Relaxed structures from a DFT study of an O vacancy in amorphous In-Ga oxide (In:Ga = 3:1)

They can include metastable forms and reference structures, such as a clean host or a free molecule. Learned potentials proposed many of the starting structures, and made any amorphous part.

A periodic cell (Ga18In54O107, charge +2), relaxed in r2SCAN:
179
Lattice="13.2113 0 0 0 13.2113 0 0 0 13.2113" pbc="T T T"
In 10.982 6.911 0.001
In 4.947 2.939 0.184
In 6.264 7.647 0.216
O 1.782 12.081 0.165
O 11.618 1.071 0.386
O 12.409 11.491 0.351
O 1.024 1.438 0.605
O 2.918 3.682 0.623
O 12.182 8.716 0.588
In 5.535 11.273 0.613
O 9.558 3.626 0.676
In 8.547 9.944 0.709
In 7.803 0.306 0.796
O 7.635 6.048 0.94
In 2.792 0.338 1.249
O 12.245 5.464 1.17
O 1.649 6.917 1.172
In 3.327 8.3 1.292
In 0.813 10.551 1.299
In 10.873 12.365 1.416
O 5.795 4.152 1.559
O 4.912 9.673 1.742
O 6.566 1.624 1.845
O 7.417 11.536 1.77
Ga 12.878 1.695 1.864
O 7.606 8.422 1.861
O 5.056 7.114 1.968
O 10.207 7.051 1.984
O 4.424 12.44 2.122
O 9.307 0.225 2.241
Ga 0.362 6.182 2.246
O 9.942 10.538 2.249
In 10.694 4.62 2.326
Ga 2.56 3.474 2.376
Ga 8.45 6.717 2.48
Ga 4.969 5.429 2.591
In 11.277 8.931 2.609
O 2.312 9.821 2.585
O 3.611 1.873 2.748
O 11.606 2.763 2.754
O 12.206 0.169 2.87
In 7.257 3.335 2.968
O 1.038 2.577 3.084
O 3.304 4.955 3.142
O 12.866 10.332 3.105
O 8.753 4.811 3.163
O 12.861 7.614 3.225
O 1.758 12.759 3.163
In 6.121 8.95 3.275
In 5.432 0.615 3.381
Ga 8.488 11.743 3.377
In 3.352 11.322 3.696
O 0.736 5.213 3.774
In 10.531 1.144 3.9
O 5.964 4.841 4.098
In 1.137 8.899 4.153
In 13.208 12.047 4.214
In 2.328 1.249 4.322
O 8.774 2.323 4.281
O 8.26 7.209 4.259
O 2.914 7.778 4.272
O 7.88 10.072 4.396
O 7.066 12.741 4.352
O 11.264 4.991 4.461
O 9.845 12.376 4.519
In 12.981 3.528 4.646
O 5.994 2.191 4.734
O 10.751 8.662 4.667
O 4.926 10.338 4.665
O 5.766 7.728 4.906
In 2.381 5.824 4.955
O 3.908 13.17 4.953
In 11.916 6.925 5.052
Ga 8.973 8.687 5.091
O 1.545 10.821 5.2
Ga 5 3.641 5.331
In 9.707 3.901 5.444
O 11.408 2.364 5.559
O 3.185 3.864 5.586
In 6.933 6.185 5.572
In 7.669 1.171 5.748
O 1.139 1.917 5.827
O 0.585 7.566 5.769
In 4.182 8.572 5.823
In 6.605 11.092 5.842
O 12.222 12.714 5.881
O 8.746 5.485 6.53
In 10.29 12.005 6.495
O 0.628 4.42 6.561
O 5.927 4.486 6.662
O 3.245 6.673 6.791
O 8.94 8.322 6.925
O 6.318 13.061 6.949
In 4.279 0.172 7.035
O 8.548 2.841 7.007
O 11.401 6.362 7.023
O 9.128 0.405 7.104
In 12.754 1.152 7.076
Ga 2.139 3.115 7.153
O 8.325 11.059 7.163
O 5.677 9.754 7.327
In 1.59 10.988 7.285
O 3.855 2.096 7.417
O 3.031 9.36 7.358
In 1.583 7.892 7.56
Ga 12.75 5.308 7.726
O 6.333 6.767 7.663
Ga 9.729 6.812 7.709
In 4.574 5.557 7.98
O 3.378 11.846 7.994
In 7.651 4.433 8.125
O 10.972 11.072 8.213
O 0.595 12.667 8.184
Ga 9.576 1.798 8.334
O 0.338 9.517 8.283
Ga 6.416 8.392 8.389
O 1.013 2.092 8.462
O 11.393 1.657 8.596
O 2.95 4.231 8.58
In 9.395 9.784 8.553
In 7.503 12.487 8.61
O 0.576 6.506 8.76
Ga 4.285 10.344 8.762
O 11.893 4.453 9.067
O 8.945 5.907 9.183
O 10.463 8.01 9.25
O 5.907 4.241 9.278
In 4.333 2.658 9.452
O 7.813 8.775 9.546
In 12.654 11.275 9.476
Ga 1.566 0.43 9.571
O 8.857 3.25 9.565
O 5.684 11.668 9.565
O 8.673 0.681 9.666
In 12.508 7.964 9.753
O 5.263 8.89 9.788
O 3.291 0.867 10.016
In 12.786 2.782 9.993
O 4.1 6.364 9.963
O 5.941 1.407 10.104
In 2.079 5.469 10.136
O 2.984 9.708 10.059
O 8.495 11.211 10.106
In 10.285 4.608 10.333
O 1.127 12.06 10.652
In 8.761 7.389 10.818
Ga 3.723 8.086 10.807
In 6.652 10.272 10.8
In 7.658 2.153 10.902
O 12.606 9.681 10.886
O 1.919 7.354 10.983
O 11.616 12.362 11.011
O 0.709 1.362 11.058
O 1.048 4.005 11.061
In 5.578 5.228 11.087
In 9.606 12.682 11.132
In 4.867 13.168 11.192
O 11.182 3.054 11.409
O 4.169 3.67 11.433
O 6.886 6.716 11.592
O 12.302 6.852 11.568
In 2.409 10.819 11.703
O 9.572 5.709 11.993
O 4.378 11.332 12.071
In 2.098 2.641 12.216
O 6.991 3.733 12.182
O 8.97 1.217 12.38
O 9.667 8.594 12.416
In 11.281 10.103 12.358
In 0.013 13.095 12.362
O 6.552 12.778 12.544
In 0.717 7.641 12.642
O 4.313 7.867 12.571
O 6.817 9.679 12.729
O 3.87 1.226 12.819
Ga 10.449 2.315 12.897
O 9.684 11.501 12.913
Ga 8.281 4.759 13.075
O 1.837 9.353 13.102

A periodic cell (Ga18In54O107, charge +2), relaxed in HSE06:
179
Lattice="13.2113 0 0 0 13.2113 0 0 0 13.2113" pbc="T T T"
In 4.833 3.054 0.11
In 6.268 7.657 0.204
O 1.743 12.103 0.186
O 12.396 11.467 0.329
O 11.617 1.053 0.383
O 1.011 1.445 0.639
O 9.586 3.634 0.64
O 2.829 3.73 0.632
O 12.18 8.693 0.6
In 5.536 11.28 0.628
In 8.539 9.946 0.712
In 7.8 0.318 0.824
O 7.619 6.039 0.914
In 2.796 0.338 1.244
O 12.255 5.469 1.189
O 1.66 6.937 1.191
In 3.339 8.319 1.287
In 0.811 10.564 1.308
In 10.874 12.34 1.408
O 5.77 4.103 1.537
O 7.592 8.416 1.84
O 4.925 9.675 1.753
O 7.431 11.532 1.777
Ga 12.86 1.675 1.882
O 5.045 7.094 1.942
O 6.637 1.593 1.963
O 10.201 7.044 1.956
O 4.415 12.451 2.142
O 9.325 0.201 2.233
O 9.956 10.514 2.225
In 10.703 4.603 2.316
Ga 0.37 6.192 2.261
Ga 2.539 3.464 2.393
Ga 8.45 6.702 2.449
Ga 4.98 5.408 2.562
In 11.284 8.914 2.601
O 2.312 9.827 2.591
O 11.582 2.743 2.737
O 3.576 1.866 2.75
O 12.196 0.147 2.872
In 7.273 3.331 2.966
O 1.016 2.582 3.116
O 8.758 4.801 3.104
O 3.328 4.927 3.148
O 12.869 10.332 3.103
O 12.865 7.614 3.236
O 1.75 12.75 3.189
In 6.125 8.937 3.275
In 5.425 0.616 3.406
Ga 8.479 11.747 3.385
In 3.349 11.324 3.706
O 0.759 5.224 3.792
In 10.527 1.141 3.887
O 5.982 4.815 4.068
O 8.222 7.202 4.225
In 1.13 8.908 4.161
In 13.203 12.035 4.226
In 2.312 1.235 4.324
O 8.784 2.325 4.302
O 2.889 7.783 4.303
O 11.267 4.983 4.449
O 7.873 10.06 4.394
O 7.061 12.727 4.375
O 9.838 12.379 4.521
O 10.733 8.62 4.635
In 12.992 3.545 4.67
O 4.918 10.335 4.671
O 5.982 2.168 4.779
In 2.426 5.814 4.936
O 5.738 7.716 4.891
O 3.899 13.178 4.962
In 11.916 6.917 5.053
Ga 8.964 8.662 5.067
O 1.533 10.817 5.224
Ga 5.011 3.641 5.321
O 11.423 2.366 5.536
In 9.736 3.877 5.458
O 3.204 3.871 5.606
In 6.923 6.184 5.557
In 7.668 1.162 5.752
O 1.163 1.91 5.847
O 0.532 7.634 5.784
In 4.176 8.577 5.824
In 6.605 11.085 5.843
O 12.218 12.729 5.875
O 8.737 5.464 6.504
In 10.289 12.018 6.488
O 0.616 4.398 6.588
O 5.928 4.513 6.637
O 3.229 6.659 6.781
O 8.963 8.3 6.899
In 4.286 0.179 7.034
O 8.559 2.827 7.006
O 11.394 6.312 7.005
O 6.318 13.048 6.966
O 9.113 0.391 7.109
In 12.772 1.145 7.076
Ga 2.146 3.109 7.166
O 8.331 11.045 7.155
O 5.688 9.768 7.333
In 1.614 10.969 7.311
O 3.041 9.334 7.375
O 3.844 2.084 7.455
In 1.573 7.887 7.541
O 6.313 6.786 7.635
Ga 9.731 6.787 7.693
Ga 12.757 5.31 7.751
In 4.57 5.561 7.962
O 3.413 11.829 7.973
In 7.653 4.413 8.097
O 10.984 11.049 8.167
O 0.615 12.654 8.19
Ga 9.568 1.779 8.338
O 0.37 9.518 8.319
Ga 6.42 8.395 8.379
O 1.007 2.078 8.478
In 9.42 9.76 8.516
O 11.391 1.674 8.559
O 2.958 4.235 8.591
In 7.519 12.453 8.601
O 0.578 6.525 8.769
Ga 4.314 10.357 8.784
O 11.904 4.461 9.096
O 5.908 4.243 9.234
O 8.943 5.883 9.163
O 10.472 7.983 9.224
In 4.312 2.666 9.48
O 7.841 8.762 9.515
In 12.628 11.316 9.468
Ga 1.568 0.432 9.591
O 8.847 3.228 9.554
O 5.718 11.666 9.613
O 8.647 0.665 9.67
In 12.511 7.99 9.748
O 5.295 8.903 9.79
O 4.128 6.385 9.942
O 3.297 0.854 10.016
In 12.78 2.772 9.985
O 3.032 9.731 10.099
O 8.533 11.195 10.087
O 5.907 1.463 10.2
In 2.119 5.463 10.156
In 10.268 4.575 10.315
O 1.113 12.06 10.665
In 8.786 7.38 10.796
Ga 3.747 8.094 10.812
O 12.486 9.727 10.835
In 6.718 10.243 10.778
In 7.667 2.15 10.914
O 11.62 12.485 10.949
O 1.053 4.004 11.043
In 5.643 5.256 11.022
O 1.963 7.331 11.012
O 0.697 1.364 11.075
In 9.613 12.673 11.129
In 4.863 13.193 11.231
O 11.174 3.031 11.389
O 4.173 3.781 11.414
O 6.901 6.76 11.569
O 12.335 6.914 11.582
In 2.401 10.841 11.717
O 9.602 5.711 11.964
O 7.035 3.781 12.125
O 4.312 11.427 12.153
In 1.986 2.649 12.275
O 8.964 1.202 12.384
O 9.658 8.566 12.416
In 11.265 10.042 12.394
In 13.193 13.084 12.352
O 4.329 7.914 12.579
O 6.518 12.815 12.611
In 0.755 7.627 12.655
O 6.817 9.71 12.721
O 3.813 1.303 12.824
Ga 10.453 2.295 12.883
O 9.7 11.47 12.889
Ga 8.308 4.768 13.055
O 1.816 9.371 13.102
In 11 6.898 13.206

A periodic cell (Ga18In54O107, charge +2), relaxed in r2SCAN:
179
Lattice="13.2113 0 0 0 13.2113 0 0 0 13.2113" pbc="T T T"
In 6.257 7.612 0.174
O 1.811 12.071 0.193
O 12.435 11.555 0.321
O 11.632 1.127 0.378
O 3.016 3.684 0.541
O 1.018 1.46 0.572
O 9.509 3.664 0.599
O 12.269 8.812 0.621
In 8.524 9.988 0.594
In 7.763 0.488 0.746
In 5.418 11.168 0.744
O 7.602 6.016 0.976
In 2.8 0.381 1.217
O 12.239 5.483 1.165
O 1.649 6.917 1.224
In 0.792 10.506 1.253
In 10.868 12.441 1.331
O 5.805 3.994 1.411
O 7.345 11.687 1.484
Ga 12.89 1.725 1.845
O 5.027 7.004 1.841
O 7.606 8.465 1.753
O 4.9 9.516 1.775
O 10.206 7.154 1.935
In 3.252 8.172 1.863
O 6.662 1.586 2.066
O 9.278 0.212 2.215
O 9.851 10.623 2.205
O 4.391 12.438 2.155
Ga 2.628 3.453 2.27
In 10.679 4.602 2.256
Ga 0.317 6.214 2.265
Ga 5.062 5.303 2.444
Ga 8.473 6.727 2.442
In 11.224 9.012 2.594
O 3.615 1.849 2.708
O 11.615 2.788 2.741
O 2.259 9.953 2.656
O 12.182 0.21 2.842
In 7.282 3.383 2.945
O 1.059 2.659 3.02
O 3.358 4.942 3.035
O 12.814 10.403 3.094
O 8.828 4.857 3.164
O 12.819 7.675 3.189
O 1.737 12.866 3.205
In 6.235 8.921 3.29
Ga 8.523 11.831 3.295
In 5.412 0.629 3.434
O 0.721 5.3 3.814
In 3.285 11.441 3.813
In 10.521 1.171 3.885
O 6.135 4.889 3.897
O 2.837 7.805 4.068
O 8.147 7.326 4.173
In 1.03 9.002 4.162
In 13.193 12.126 4.191
In 2.335 1.365 4.339
O 8.774 2.347 4.267
O 7.87 10.106 4.337
O 7.08 12.716 4.299
O 11.272 5.016 4.421
O 9.838 12.42 4.519
In 12.949 3.56 4.59
O 10.718 8.684 4.641
O 4.905 10.364 4.625
O 5.979 2.16 4.816
In 2.512 5.773 4.78
O 5.622 7.657 4.79
O 3.873 0.037 5.047
In 11.909 6.943 5.003
Ga 8.954 8.721 5.073
O 1.529 10.878 5.22
In 9.692 3.939 5.403
In 6.869 6.127 5.423
O 11.374 2.393 5.534
O 3.053 3.736 5.495
In 7.679 1.187 5.729
In 4.152 8.624 5.741
O 1.024 1.965 5.775
Ga 4.833 3.219 5.774
O 0.473 7.777 5.764
In 6.616 11.134 5.798
O 12.209 12.725 5.884
O 0.508 4.468 6.54
O 8.693 5.519 6.451
In 10.28 12.039 6.496
O 5.85 4.503 6.568
O 3.19 6.671 6.588
O 8.914 8.358 6.907
O 6.331 13.025 6.914
O 8.528 2.887 6.995
O 11.349 6.396 6.964
O 9.11 0.439 7.11
In 12.691 1.182 7.051
Ga 1.928 3.25 7.085
O 8.361 11.07 7.145
In 4.316 0.195 7.205
O 4.167 2.205 7.244
O 5.716 9.771 7.237
In 1.602 10.979 7.294
O 3.05 9.297 7.361
O 6.343 6.795 7.503
In 1.56 7.871 7.493
Ga 9.679 6.814 7.635
Ga 12.65 5.346 7.717
In 4.556 5.642 7.841
O 3.43 11.757 7.914
In 7.608 4.475 8.103
Ga 6.515 8.403 8.239
O 11.003 11.138 8.235
O 0.626 12.692 8.166
Ga 9.527 1.849 8.344
O 0.394 9.534 8.327
O 0.983 2.138 8.395
O 2.91 4.237 8.432
In 9.452 9.816 8.544
O 11.357 1.695 8.584
In 7.52 12.525 8.59
O 0.536 6.524 8.707
Ga 4.35 10.318 8.715
O 11.854 4.477 9.066
O 8.96 5.918 9.118
O 5.858 4.453 9.241
In 4.396 2.801 9.334
O 10.509 8.042 9.256
Ga 1.596 0.46 9.523
O 7.857 8.771 9.476
In 12.716 11.331 9.482
O 3.391 0.848 9.585
O 8.774 3.249 9.57
O 5.317 8.842 9.645
O 5.706 11.67 9.562
O 8.68 0.692 9.677
O 5.974 1.425 9.734
O 3.952 6.429 9.683
In 12.569 8.022 9.782
In 12.771 2.795 9.963
In 2.037 5.494 10.031
O 3.139 9.784 10.148
O 8.509 11.233 10.108
In 10.223 4.569 10.307
Ga 3.731 8.055 10.677
In 6.686 10.193 10.7
O 1.26 12.098 10.653
In 8.874 7.414 10.764
In 7.554 2.104 10.938
O 1.902 7.414 10.887
O 12.641 9.761 10.887
In 4.854 0.13 11.039
O 0.786 1.406 10.989
O 1.01 4.069 11.006
O 11.732 12.512 10.954
In 5.451 5.47 11.091
In 9.719 12.719 11.056
O 4.151 3.702 11.294
O 11.194 3.059 11.377
O 7.116 6.655 11.616
O 12.408 6.961 11.62
In 2.554 10.893 11.774
O 6.975 3.852 12.034
O 9.683 5.749 11.97
O 4.55 11.579 12.139
In 2.094 2.74 12.174
O 4.536 7.266 12.171
In 0.095 13.146 12.343
O 6.341 1.001 12.448
O 9.062 1.166 12.362
O 9.713 8.637 12.402
In 11.325 10.113 12.368
O 3.642 1.229 12.616
In 0.872 7.688 12.649
O 6.724 9.714 12.673
O 9.731 11.508 12.829
Ga 10.447 2.348 12.869
Ga 8.236 4.872 12.939
In 5.078 2.803 13.135
In 11.051 6.954 13.205
O 2.036 9.348 13.152

A periodic cell (Ga18In54O107, charge +2), relaxed in HSE06:
179
Lattice="13.2113 0 0 0 13.2113 0 0 0 13.2113" pbc="T T T"
In 6.277 7.589 0.168
O 1.793 12.086 0.204
O 12.422 11.554 0.311
O 11.62 1.124 0.377
O 2.976 3.702 0.545
O 1.005 1.458 0.582
O 9.529 3.688 0.56
O 12.238 8.821 0.646
In 8.51 9.992 0.59
In 7.742 0.499 0.755
In 5.401 11.155 0.759
O 7.6 6.001 0.981
In 2.797 0.38 1.213
O 12.247 5.51 1.178
O 1.657 6.955 1.258
In 0.785 10.521 1.258
In 10.859 12.44 1.317
O 5.79 3.959 1.409
O 7.327 11.696 1.448
O 7.593 8.465 1.736
Ga 12.879 1.713 1.847
O 5.005 6.982 1.802
O 4.896 9.519 1.817
O 10.198 7.17 1.914
In 3.267 8.161 1.956
O 6.705 1.58 2.128
O 9.274 0.196 2.205
In 10.695 4.59 2.23
O 9.834 10.626 2.202
O 4.381 12.442 2.168
Ga 2.625 3.447 2.277
Ga 0.32 6.235 2.285
Ga 5.072 5.29 2.428
Ga 8.484 6.713 2.434
In 11.218 9.015 2.594
O 3.589 1.835 2.713
O 11.61 2.785 2.726
O 2.246 9.948 2.665
O 12.167 0.204 2.842
In 7.309 3.399 2.92
O 1.05 2.661 3.03
O 3.385 4.913 3.062
O 8.86 4.85 3.136
O 12.812 10.409 3.097
O 12.817 7.683 3.209
O 1.72 12.854 3.227
In 6.259 8.925 3.296
Ga 8.53 11.848 3.294
In 5.406 0.637 3.439
O 0.746 5.302 3.818
In 3.277 11.439 3.816
In 10.518 1.179 3.875
O 6.186 4.907 3.856
O 2.818 7.806 4.098
O 8.127 7.328 4.155
In 1.016 9.015 4.178
In 13.178 12.123 4.199
In 2.309 1.354 4.333
O 8.777 2.354 4.272
O 7.865 10.098 4.341
O 7.075 12.706 4.298
O 11.282 5.021 4.412
O 9.829 12.445 4.527
In 12.951 3.574 4.591
O 10.704 8.664 4.622
O 4.89 10.374 4.647
In 2.534 5.755 4.785
O 5.606 7.661 4.768
O 5.959 2.13 4.856
O 3.854 0.041 5.038
In 11.903 6.947 5.009
Ga 8.949 8.707 5.064
O 1.516 10.879 5.24
In 9.704 3.937 5.393
In 6.853 6.128 5.409
O 11.379 2.404 5.506
O 3.057 3.729 5.535
In 7.682 1.184 5.719
In 4.162 8.632 5.749
O 1.024 1.974 5.777
Ga 4.824 3.187 5.82
O 0.436 7.816 5.779
In 6.624 11.129 5.796
O 12.201 12.744 5.881
O 8.679 5.505 6.428
O 5.834 4.511 6.546
In 10.274 12.056 6.495
O 0.493 4.468 6.559
O 3.179 6.665 6.585
O 8.926 8.344 6.894
O 6.34 13.001 6.918
In 12.694 1.191 7.044
O 8.539 2.884 6.987
O 11.341 6.37 6.957
O 9.089 0.434 7.111
Ga 1.907 3.26 7.097
O 8.37 11.061 7.143
In 4.33 0.17 7.157
O 5.726 9.778 7.238
O 4.192 2.168 7.282
In 1.62 10.973 7.314
O 3.056 9.291 7.36
O 6.321 6.81 7.469
In 1.556 7.879 7.478
Ga 9.671 6.794 7.618
Ga 12.653 5.361 7.739
In 4.553 5.636 7.827
O 3.446 11.763 7.927
In 7.611 4.455 8.081
Ga 6.518 8.402 8.226
O 11.01 11.116 8.193
O 0.637 12.684 8.175
Ga 9.517 1.836 8.343
O 0.422 9.537 8.348
O 0.971 2.132 8.396
O 2.916 4.226 8.438
O 11.351 1.72 8.549
In 9.466 9.801 8.523
In 7.527 12.497 8.588
O 0.544 6.551 8.717
Ga 4.375 10.333 8.738
O 11.874 4.494 9.098
O 8.961 5.895 9.098
O 5.865 4.449 9.21
O 10.511 8.025 9.239
In 4.391 2.791 9.351
Ga 1.592 0.459 9.542
O 7.874 8.75 9.459
In 12.685 11.369 9.471
O 8.766 3.229 9.562
O 5.341 8.842 9.637
O 5.735 11.652 9.592
O 8.664 0.672 9.68
O 3.374 0.863 9.655
O 3.967 6.425 9.658
O 5.955 1.431 9.785
In 12.562 8.049 9.775
In 12.771 2.793 9.961
In 2.061 5.489 10.031
O 8.536 11.212 10.093
O 3.185 9.787 10.181
In 10.214 4.542 10.288
In 8.904 7.403 10.745
Ga 3.765 8.044 10.667
In 6.73 10.168 10.688
O 1.238 12.096 10.667
O 12.525 9.802 10.83
In 7.551 2.098 10.947
O 1.963 7.377 10.927
O 11.722 12.586 10.919
O 0.77 1.409 11
O 1.036 4.058 10.99
In 4.843 0.152 11.08
In 5.491 5.468 11.055
In 9.713 12.709 11.059
O 4.178 3.732 11.291
O 11.183 3.037 11.355
O 7.183 6.602 11.632
O 12.444 7.034 11.638
In 2.544 10.91 11.775
O 9.732 5.755 11.94
O 7 3.857 12.015
O 4.619 7.241 12.12
In 2.061 2.736 12.199
O 4.511 11.628 12.19
In 0.075 13.146 12.338
O 9.047 1.151 12.367
O 9.703 8.627 12.396
In 11.316 10.086 12.392
O 6.325 1.041 12.481
O 3.628 1.265 12.64
In 0.921 7.672 12.66
O 6.717 9.708 12.66
O 9.736 11.488 12.819
Ga 10.438 2.341 12.854
Ga 8.246 4.915 12.892
In 5.057 2.841 13.1
O 1.969 9.389 13.121
In 11.065 6.968 13.203

A periodic cell (Ga18In54O107), relaxed in r2SCAN:
179
Lattice="13.2113 0 0 0 13.2113 0 0 0 13.2113" pbc="T T T"
In 5.143 2.699 0.076
In 6.276 7.623 0.193
O 12.419 11.522 0.231
O 1.827 12.083 0.217
O 11.663 1.133 0.424
O 1.048 1.492 0.614
O 9.58 3.611 0.623
O 3.094 3.653 0.582
O 12.15 8.766 0.57
In 8.534 9.978 0.614
In 7.809 0.47 0.732
In 5.479 11.142 0.805
O 7.657 6.062 0.888
O 1.599 6.965 1.108
O 12.24 5.476 1.165
In 0.751 10.539 1.24
In 2.803 0.371 1.265
In 3.305 8.263 1.341
In 10.886 12.392 1.319
O 5.857 4.07 1.428
O 7.382 11.705 1.537
O 7.59 8.466 1.831
Ga 12.896 1.738 1.864
O 5.06 7.07 1.91
O 10.188 7.102 1.943
O 6.637 1.601 2.03
O 4.815 9.652 1.988
O 9.315 0.216 2.208
Ga 0.357 6.223 2.224
O 9.836 10.585 2.23
O 4.435 12.458 2.155
Ga 2.662 3.461 2.314
In 10.699 4.6 2.282
Ga 8.446 6.72 2.449
Ga 5.068 5.352 2.491
In 11.213 8.967 2.563
O 2.236 9.853 2.579
O 12.215 0.201 2.839
O 3.642 1.859 2.752
O 11.644 2.791 2.777
In 7.256 3.375 3.022
O 12.784 10.379 3.042
O 1.092 2.659 3.053
O 8.802 4.857 3.108
O 3.364 4.97 3.06
O 12.822 7.653 3.176
O 1.776 12.804 3.16
Ga 8.552 11.797 3.324
In 6.168 8.854 3.362
In 5.451 0.615 3.469
In 3.339 11.312 3.706
O 0.755 5.332 3.817
In 10.538 1.138 3.907
O 6.121 4.915 3.956
In 1.062 8.947 4.123
In 13.204 12.077 4.143
O 8.107 7.298 4.193
In 2.322 1.287 4.323
O 8.802 2.353 4.265
O 2.844 7.833 4.29
O 7.129 12.718 4.342
O 11.27 4.997 4.421
O 7.856 10.116 4.438
O 9.958 12.338 4.46
In 12.997 3.582 4.603
O 10.687 8.621 4.597
O 4.916 10.385 4.731
O 6.014 2.191 4.832
In 2.549 5.827 4.852
O 5.611 7.674 4.943
O 3.894 0.002 4.984
In 11.897 6.928 4.998
Ga 8.939 8.701 5.067
O 1.526 10.845 5.151
In 9.731 3.904 5.438
O 11.446 2.385 5.525
In 6.861 6.154 5.52
O 3.102 3.855 5.572
In 7.746 1.131 5.752
O 1.104 1.974 5.8
Ga 4.866 3.265 5.797
O 0.374 7.853 5.801
In 4.111 8.663 5.87
In 6.601 11.128 5.929
O 12.4 12.619 5.941
In 10.388 11.832 6.446
O 8.693 5.478 6.476
O 0.54 4.479 6.581
O 5.848 4.554 6.633
O 9.445 0.465 6.833
O 3.172 6.728 6.794
O 11.314 6.308 6.942
O 8.864 8.335 6.892
O 6.303 13.119 6.934
In 12.721 1.177 7.048
O 8.541 2.824 6.995
In 4.257 0.159 7.101
Ga 1.988 3.267 7.12
O 4.129 2.193 7.228
In 1.329 11.095 7.212
O 5.525 9.744 7.333
O 2.86 9.432 7.379
In 1.465 7.957 7.518
O 8.031 11.153 7.526
Ga 12.664 5.363 7.748
Ga 9.672 6.818 7.665
O 6.353 6.856 7.674
O 3.161 11.884 7.872
In 4.587 5.7 7.991
In 7.658 4.406 8.11
Ga 9.625 1.75 8.249
O 0.137 9.668 8.33
O 0.449 12.717 8.315
O 1.051 2.138 8.411
Ga 6.473 8.503 8.397
In 9.546 9.877 8.39
O 11.44 1.818 8.545
O 2.964 4.261 8.51
O 0.511 6.59 8.74
Ga 4.105 10.384 8.704
In 7.187 12.627 8.84
O 11.911 4.531 9.143
O 8.892 5.919 9.147
O 10.459 7.978 9.134
O 5.899 4.291 9.211
In 4.421 2.711 9.324
O 8.823 0.622 9.516
O 7.868 9.03 9.549
O 5.316 11.669 9.519
Ga 1.601 0.47 9.55
O 8.828 3.21 9.561
O 3.397 0.88 9.701
O 6.067 1.286 9.719
In 12.453 8.081 9.759
O 5.253 8.831 9.795
In 12.695 11.345 9.755
In 12.808 2.802 9.998
O 4.107 6.319 10.018
In 2.051 5.522 10.066
O 3.017 9.756 10.148
O 10.585 10.72 10.057
In 10.224 4.585 10.312
In 8.733 7.469 10.74
O 1.296 12.136 10.71
Ga 3.742 8.074 10.827
O 7.694 11.888 10.802
In 7.673 1.994 10.91
In 6.379 10.301 10.855
O 0.868 1.455 11.03
O 1.078 4.073 11.047
O 1.948 7.378 10.955
In 9.725 12.543 10.978
O 11.8 12.888 10.958
In 4.862 0.113 11.115
In 5.65 5.178 11.08
O 12.952 9.621 11.104
O 11.239 3.117 11.411
O 4.296 3.526 11.355
O 6.861 6.79 11.518
O 12.287 6.919 11.544
In 2.559 10.901 11.788
O 9.578 5.758 11.943
O 7.117 3.809 12.018
In 2.191 2.733 12.183
In 11.243 10.046 12.209
O 4.618 11.492 12.163
O 9.105 1.131 12.331
In 0.109 0.009 12.394
O 9.629 8.575 12.394
O 6.362 1.052 12.471
In 0.7 7.812 12.552
O 4.321 7.969 12.598
O 3.678 1.165 12.697
Ga 10.49 2.296 12.835
O 6.718 9.685 12.796
O 9.763 11.471 12.866
Ga 8.325 4.769 13.027
O 1.945 9.396 13.128
In 10.98 6.916 13.185
